Relaxed crystal structures

CuVO4 (Imma), relaxed in r2SCAN+U:
{"group": "Imma", "cell": {"a": 6.125, "b": 5.594, "c": 7.613}, "sites": [["Cu", "4a", 0, 0, 0], ["V", "4e", 0, 0.25, 0.4614], ["O", "8h", 0, 0.0094, 0.3333], ["O", "8i", 0.1924, 0.25, -0.0161]]}

LiFeV2O7 (C2), relaxed in r2SCAN+U:
{"group": "C2", "cell": {"a": 6.949, "b": 8.187, "c": 4.848, "beta": 105.17}, "sites": [["Fe", "2a", 0, 0.32, 0], ["V", "4c", 0.2116, 0.9703, 0.4095], ["O", "2b", 0, 0.8887, 0.5], ["O", "4c", 0.3933, 0.9982, 0.7213], ["O", "4c", 0.1526, 0.1529, 0.2572], ["O", "4c", 0.2592, 0.8351, 0.1685], ["Li", "2a", 0, 0.6885, 0]]}
